Relaxed crystal structures

Ag7BiC32N24 (Cm), relaxed in r2SCAN+D4:
{"group": "Cm", "cell": {"a": 12.84, "b": 15.65, "c": 9.718, "beta": 89.88}, "sites": [["Bi", "2a", 0.0002, 0, 0.1396], ["Ag", "2a", 0.4989, 0, 0.1527], ["Ag", "2a", 0.2498, 0, 0.3828], ["Ag", "2a", 0.7495, 0, 0.3612], ["Ag", "4b", -0.0007, 0.2427, 0.8539], ["Ag", "4b", 0.2478, 0.2511, 0.6452], ["C", "2a", 0.0366, 0, 0.5649], ["C", "2a", 0.5295, 0, 0.5426], ["C", "2a", 0.298, 0, 0.9408], ["C", "2a", 0.7429, 0, 0.9762], ["C", "4b", 0.0431, 0.2508, 0.4465], ["C", "4b", 0.2958, 0.2542, 0.0557], ["C", "2a", 0.4399, 0, 0.6243], ["C", "2a", 0.9425, 0, 0.6373], ["C", "2a", 0.6672, 0, 0.8734], ["C", "2a", 0.2067, 0, 0.8632], ["C", "4b", 0.4444, 0.2452, 0.3871], ["C", "4b", 0.6996, 0.2506, 0.1228], ["C", "4b", 0.3962, 0.0782, 0.6621], ["C", "4b", 0.8969, 0.0776, 0.6738], ["C", "4b", 0.6309, 0.0789, 0.8276], ["C", "4b", 0.1587, 0.0774, 0.8322], ["C", "4b", 0.4003, 0.1669, 0.3523], ["C", "4b", 0.8865, 0.1808, 0.3644], ["C", "4b", 0.6455, 0.1759, 0.1568], ["C", "4b", 0.1581, 0.1703, 0.1545], ["N", "2a", 0.3743, 0, 0.0044], ["N", "2a", 0.8048, 0, 0.0631], ["N", "2a", 0.6042, 0, 0.4753], ["N", "2a", 0.1159, 0, 0.5078], ["N", "4b", 0.3775, 0.2575, 1.0047], ["N", "4b", 0.6257, 0.2523, 0.4942], ["N", "4b", 0.1265, 0.1022, 0.1807], ["N", "4b", 0.6001, 0.1139, 0.1823], ["N", "4b", 0.363, 0.1021, 0.3208], ["N", "4b", 0.838, 0.1196, 0.3433], ["N", "4b", 0.1218, 0.1433, 0.8056], ["N", "4b", 0.6064, 0.1475, 0.7948], ["N", "4b", 0.364, 0.1452, 0.6918], ["N", "4b", 0.8618, 0.1437, 0.7036]]}

Ag7C32AsN24 (Cm), no spin, relaxed in r2SCAN+D4:
{"group": "Cm", "cell": {"a": 12.638, "b": 15.578, "c": 9.873, "beta": 89.35}, "sites": [["As", "2a", 0.0249, 0, 0.1274], ["Ag", "2a", 0.5029, 0, 0.1537], ["Ag", "2a", 0.252, 0, 0.3841], ["Ag", "2a", 0.7463, 0, 0.3319], ["Ag", "4b", -0.007, 0.2467, 0.8502], ["Ag", "4b", 0.2465, 0.2507, 0.6529], ["C", "2a", 0.0343, 0, 0.5623], ["C", "2a", 0.5283, 0, 0.5265], ["C", "2a", 0.3013, 0, 0.9377], ["C", "2a", 0.7374, 0, 0.987], ["C", "4b", 0.0472, 0.2515, 0.4478], ["C", "4b", 0.2857, 0.2406, 0.0545], ["C", "2a", 0.4428, 0, 0.6176], ["C", "2a", 0.9417, 0, 0.6405], ["C", "2a", 0.6707, 0, 0.8747], ["C", "2a", 0.2088, 0, 0.8615], ["C", "4b", 0.4474, 0.2452, 0.3894], ["C", "4b", 0.6887, 0.2635, 0.1254], ["C", "4b", 0.4002, 0.0783, 0.6595], ["C", "4b", 0.8979, 0.0784, 0.6794], ["C", "4b", 0.6364, 0.0791, 0.8265], ["C", "4b", 0.1587, 0.0777, 0.8341], ["C", "4b", 0.4016, 0.1676, 0.3534], ["C", "4b", 0.8902, 0.1796, 0.3672], ["C", "4b", 0.6362, 0.1863, 0.1562], ["C", "4b", 0.1462, 0.1581, 0.1577], ["N", "2a", 0.3782, 0, 0.0006], ["N", "2a", 0.7901, 0, 0.0826], ["N", "2a", 0.5986, 0, 0.4499], ["N", "2a", 0.1126, 0, 0.5001], ["N", "4b", 0.3678, 0.2443, 1.0015], ["N", "4b", 0.631, 0.2524, 0.4942], ["N", "4b", 0.1194, 0.0867, 0.1794], ["N", "4b", 0.593, 0.1218, 0.1747], ["N", "4b", 0.3625, 0.1035, 0.3199], ["N", "4b", 0.8411, 0.1182, 0.3476], ["N", "4b", 0.1194, 0.1437, 0.8117], ["N", "4b", 0.6133, 0.1482, 0.7926], ["N", "4b", 0.3682, 0.1452, 0.6926], ["N", "4b", 0.8666, 0.1459, 0.7106]]}

Ag7RhC32N24 (P1), relaxed in r2SCAN+D4:
{"group": "P1", "cell": {"a": 9.49, "b": 10.178, "c": 10.346, "alpha": 89.96, "beta": 96.16, "gamma": 101.2}, "sites": [["Rh", "1a", 0.9899, 0.0166, 0.1516], ["Ag", "1a", 0.498, 0.466, 0.1863], ["Ag", "1a", 0.211, 0.1397, 0.3618], ["Ag", "1a", 0.7048, 0.6941, 0.3396], ["Ag", "1a", 0.7279, 0.2398, 0.847], ["Ag", "1a", 0.2362, 0.7369, 0.8518], ["Ag", "1a", -0.0366, 0.4908, 0.6701], ["Ag", "1a", 0.4548, 0, 0.6485], ["C", "1a", 0.0017, 0.024, 0.5688], ["C", "1a", 0.5422, 0.5653, 0.5783], ["C", "1a", 0.3117, 0.3021, 0.9309], ["C", "1a", 0.8078, 0.7656, 1.0146], ["C", "1a", 0.7622, 0.2809, 0.4481], ["C", "1a", 0.2841, 0.8179, 0.4187], ["C", "1a", 0.0636, 0.5458, 0.0655], ["C", "1a", 0.5207, 0.0479, 0.032], ["C", "1a", 0.4472, 0.4613, 0.6294], ["C", "1a", 0.9166, 0.9282, 0.6386], ["C", "1a", 0.7128, 0.6819, 0.9237], ["C", "1a", 0.2104, 0.2013, 0.8622], ["C", "1a", 0.202, 0.6949, 0.3735], ["C", "1a", 0.6801, 0.1874, 0.3568], ["C", "1a", 0.4318, 0.9488, 0.0958], ["C", "1a", 0.9794, 0.4402, 0.1258], ["C", "1a", 0.3126, 0.4794, 0.6601], ["C", "1a", 0.4888, 0.3388, 0.651], ["C", "1a", 0.7848, 0.9499, 0.6727], ["C", "1a", 0.9707, 0.8157, 0.6782], ["C", "1a", 0.5776, 0.7114, 0.882], ["C", "1a", 0.7532, 0.5708, 0.8716], ["C", "1a", 0.0682, 0.2187, 0.8353], ["C", "1a", 0.2484, 0.0838, 0.8228], ["C", "1a", 0.2714, 0.5958, 0.3331], ["C", "1a", 0.5368, 0.1964, 0.3245], ["C", "1a", 0.7519, 0.1102, 0.2858], ["C", "1a", 0.0521, 0.6798, 0.3705], ["C", "1a", 0.4935, 0.8475, 0.1552], ["C", "1a", 0.8408, 0.4505, 0.1538], ["C", "1a", 1.0247, 0.3194, 0.1484], ["C", "1a", 0.2893, 0.961, 0.1038], ["N", "1a", 0.3936, 0.3889, -0.0141], ["N", "1a", 0.8834, 0.8391, 0.0898], ["N", "1a", 0.6236, 0.6514, 0.5371], ["N", "1a", 0.0772, 0.1031, 0.5139], ["N", "1a", 0.1337, 0.635, 1.0177], ["N", "1a", 0.5946, 0.1325, 0.982], ["N", "1a", 0.348, 0.9233, 0.4554], ["N", "1a", 0.8291, 0.362, 0.5205], ["N", "1a", 0.0522, 0.2139, 0.168], ["N", "1a", 0.1729, 0.9804, 0.106], ["N", "1a", 0.5535, 0.7669, 0.2017], ["N", "1a", 0.7261, 0.4599, 0.177], ["N", "1a", 0.3368, 0.5182, 0.3017], ["N", "1a", 0.4189, 0.2131, 0.2992], ["N", "1a", 0.8238, 1.0527, 0.2324], ["N", "1a", 0.9297, 0.6765, 0.3726], ["N", "1a", 0.9507, 0.2354, 0.8118], ["N", "1a", 0.2819, 0.9857, 0.7894], ["N", "1a", 0.4663, 0.7372, 0.8457], ["N", "1a", 0.7908, 0.4794, 0.8278], ["N", "1a", 0.2016, 0.4946, 0.6884], ["N", "1a", 0.5283, 0.2383, 0.6702], ["N", "1a", 0.6771, -0.0275, 0.7016], ["N", "1a", 0.0235, 0.725, 0.7109]]}

AgC4N3 (Pc), no spin, relaxed in r2SCAN+D4:
{"group": "Pc", "cell": {"a": 7.825, "b": 9.702, "c": 6.317, "beta": 92.08}, "sites": [["Ag", "2a", 0, 0.1002, 0], ["Ag", "2a", 0.4944, 0.3875, 0.9994], ["C", "2a", 0.005, 0.3102, 0.5995], ["C", "2a", 0.0072, 0.3704, 0.3993], ["C", "2a", 0.1615, 0.3986, 0.3051], ["C", "2a", 0.3613, 0.0814, 0.2815], ["C", "2a", 0.5061, 0.2044, 0.5647], ["C", "2a", 0.5141, 0.1225, 0.3836], ["C", "2a", 0.6732, 0.0843, 0.3119], ["C", "2a", 0.8527, 0.402, 0.2934], ["N", "2a", 0.2305, 0.0488, 0.2043], ["N", "2a", 0.2902, 0.4236, 0.2276], ["N", "2a", 0.4975, 0.2711, 0.7161], ["N", "2a", 0.7229, 0.4285, 0.2083], ["N", "2a", 0.8099, 0.0534, 0.2618], ["N", "2a", 0.9996, 0.2624, 0.7675]]}

Ag8C31N24S (P1), relaxed in r2SCAN+D4:
{"group": "P1", "cell": {"a": 10.411, "b": 9.68, "c": 9.826, "alpha": 90.76, "beta": 89.47, "gamma": 103.11}, "sites": [["S", "1a", 0.772, 0.838, 0.9708], ["Ag", "1a", 0.001, -0.0213, 0.1493], ["Ag", "1a", 0.5067, 0.4894, 0.1527], ["Ag", "1a", 0.2522, 0.2377, 0.3492], ["Ag", "1a", 0.7538, 0.7373, 0.3511], ["Ag", "1a", 0.7577, 0.25, 0.8607], ["Ag", "1a", 0.2425, 0.7349, 0.8556], ["Ag", "1a", 0.0018, 0.4878, 0.6432], ["Ag", "1a", 0.5051, -0.012, 0.6451], ["C", "1a", 0.0447, 0.047, 0.5613], ["C", "1a", 0.5373, 0.5419, 0.5552], ["C", "1a", 0.2935, 0.2962, 0.9432], ["C", "1a", 0.7779, 0.2785, 0.4552], ["C", "1a", 0.2889, 0.7895, 0.4424], ["C", "1a", 0.0347, 0.5241, 0.052], ["C", "1a", 0.5295, 0.0436, 0.0455], ["C", "1a", 0.4379, 0.4449, 0.622], ["C", "1a", 0.9425, 0.9496, 0.6238], ["C", "1a", 0.6715, 0.6998, 0.876], ["C", "1a", 0.1919, 0.198, 0.8801], ["C", "1a", 0.1885, 0.6947, 0.3739], ["C", "1a", 0.6812, 0.1908, 0.376], ["C", "1a", 0.4328, 0.9496, 0.1187], ["C", "1a", 0.9351, 0.4363, 0.1277], ["C", "1a", 0.3168, 0.4775, 0.6496], ["C", "1a", 0.4634, 0.3154, 0.6604], ["C", "1a", 0.8222, 0.9844, 0.6507], ["C", "1a", 0.964, 0.8173, 0.6583], ["C", "1a", 0.5546, 0.7302, 0.8346], ["C", "1a", 0.7083, 0.5743, 0.8448], ["C", "1a", 0.0713, 0.2306, 0.8531], ["C", "1a", 0.2135, 0.0653, 0.8436], ["C", "1a", 0.2099, 0.563, 0.3333], ["C", "1a", 0.5688, 0.2369, 0.3412], ["C", "1a", 0.7018, 0.0594, 0.3331], ["C", "1a", 0.0706, 0.7335, 0.3477], ["C", "1a", 0.4551, 0.8177, 0.1542], ["C", "1a", 0.8209, 0.4809, 0.1613], ["C", "1a", 0.955, 0.3043, 0.1664], ["C", "1a", 0.3187, 0.9911, 0.1583], ["N", "1a", 0.3818, 0.3748, -0.007], ["N", "1a", 0.9003, 0.8086, 0.0141], ["N", "1a", 0.6229, 0.6211, 0.5023], ["N", "1a", 0.1327, 0.1264, 0.5121], ["N", "1a", 0.1204, 0.5936, 0.9907], ["N", "1a", 0.612, 0.1208, 0.9865], ["N", "1a", 0.3745, 0.8678, 0.4965], ["N", "1a", 0.8602, 0.3496, 0.5199], ["N", "1a", -0.0219, 0.1968, 0.1961], ["N", "1a", 0.2263, 0.0325, 0.192], ["N", "1a", 0.4777, 0.7099, 0.1834], ["N", "1a", 0.7279, 0.5233, 0.1901], ["N", "1a", 0.2324, 0.4553, 0.3003], ["N", "1a", 0.4782, 0.282, 0.3118], ["N", "1a", 0.7248, 0.9523, 0.2986], ["N", "1a", 0.9746, 0.7718, 0.3259], ["N", "1a", 0.9711, 0.2582, 0.8281], ["N", "1a", 0.2343, 0.9563, 0.8127], ["N", "1a", 0.4617, 0.7708, 0.8034], ["N", "1a", 0.7464, 0.4727, 0.8211], ["N", "1a", 0.2173, 0.508, 0.6746], ["N", "1a", 0.4885, 0.2096, 0.6922], ["N", "1a", 0.7233, 0.0165, 0.6757], ["N", "1a", -0.0128, 0.7096, 0.6867]]}

Ag8C31N24S (P1), relaxed in r2SCAN+D4:
{"group": "P1", "cell": {"a": 10.223, "b": 9.773, "c": 9.993, "alpha": 87.82, "beta": 91.06, "gamma": 103.49}, "sites": [["S", "1a", 0.9168, 0.2738, 0.1674], ["Ag", "1a", 0.0029, -0.0089, 0.1321], ["Ag", "1a", 0.4909, 0.4777, 0.1563], ["Ag", "1a", 0.2253, 0.2481, 0.2956], ["Ag", "1a", 0.7462, 0.7447, 0.348], ["Ag", "1a", 0.7539, 0.2352, 0.8417], ["Ag", "1a", 0.2428, 0.7265, 0.8474], ["Ag", "1a", -0.0069, 0.489, 0.6531], ["Ag", "1a", 0.5017, -0.008, 0.6618], ["C", "1a", 0.0402, 0.0419, 0.54], ["C", "1a", 0.5318, 0.5416, 0.5544], ["C", "1a", 0.2963, 0.2803, 0.9415], ["C", "1a", 0.786, 0.7819, 0.9438], ["C", "1a", 0.7681, 0.2874, 0.4607], ["C", "1a", 0.293, 0.8115, 0.4461], ["C", "1a", 0.0463, 0.5384, 0.0694], ["C", "1a", 0.544, 0.0251, 0.0479], ["C", "1a", 0.431, 0.4487, 0.6268], ["C", "1a", 0.9425, 0.9504, 0.6178], ["C", "1a", 0.6848, 0.6911, 0.8734], ["C", "1a", 0.193, 0.1904, 0.8728], ["C", "1a", 0.1865, 0.7163, 0.387], ["C", "1a", 0.6668, 0.1939, 0.3925], ["C", "1a", 0.4418, 0.9339, 0.1194], ["C", "1a", 0.9333, 0.4545, 0.1297], ["C", "1a", 0.3168, 0.4915, 0.6633], ["C", "1a", 0.452, 0.3158, 0.6626], ["C", "1a", 0.8281, 0.9929, 0.6551], ["C", "1a", 0.9624, 0.8182, 0.6574], ["C", "1a", 0.5696, 0.7361, 0.8367], ["C", "1a", 0.705, 0.5602, 0.8398], ["C", "1a", 0.0763, 0.2348, 0.8409], ["C", "1a", 0.2094, 0.0577, 0.8404], ["C", "1a", 0.2012, 0.5804, 0.3654], ["C", "1a", 0.5501, 0.2344, 0.3525], ["C", "1a", 0.6936, 0.0677, 0.3528], ["C", "1a", 0.0689, 0.7556, 0.3486], ["C", "1a", 0.4591, 0.8017, 0.1619], ["C", "1a", 0.8217, 0.5043, 0.1597], ["C", "1a", 0.3258, 0.9769, 0.1493], ["N", "1a", 0.3841, 0.3556, -0.0041], ["N", "1a", 0.8715, 0.8574, 0.0005], ["N", "1a", 0.6193, 0.6168, 0.4975], ["N", "1a", 0.123, 0.1173, 0.4773], ["N", "1a", 0.144, 0.6037, 1.0193], ["N", "1a", 0.6305, 0.1007, 0.99], ["N", "1a", 0.3851, 0.8883, 0.4926], ["N", "1a", 0.8562, 0.3633, 0.514], ["N", "1a", 0.0443, 0.223, 0.1581], ["N", "1a", 0.2309, 0.0171, 0.1749], ["N", "1a", 0.4773, 0.6932, 0.1976], ["N", "1a", 0.7253, 0.5402, 0.19], ["N", "1a", 0.2171, 0.4686, 0.3498], ["N", "1a", 0.4557, 0.2742, 0.3173], ["N", "1a", 0.7225, 0.9666, 0.3184], ["N", "1a", 0.9718, 0.7907, 0.3139], ["N", "1a", 0.982, 0.2784, 0.8137], ["N", "1a", 0.2284, 0.9491, 0.8151], ["N", "1a", 0.4773, 0.7824, 0.8068], ["N", "1a", 0.7278, 0.4538, 0.8129], ["N", "1a", 0.2246, 0.5343, 0.6944], ["N", "1a", 0.4764, 0.2083, 0.6912], ["N", "1a", 0.7351, 0.0338, 0.6864], ["N", "1a", -0.0168, 0.71, 0.6904]]}
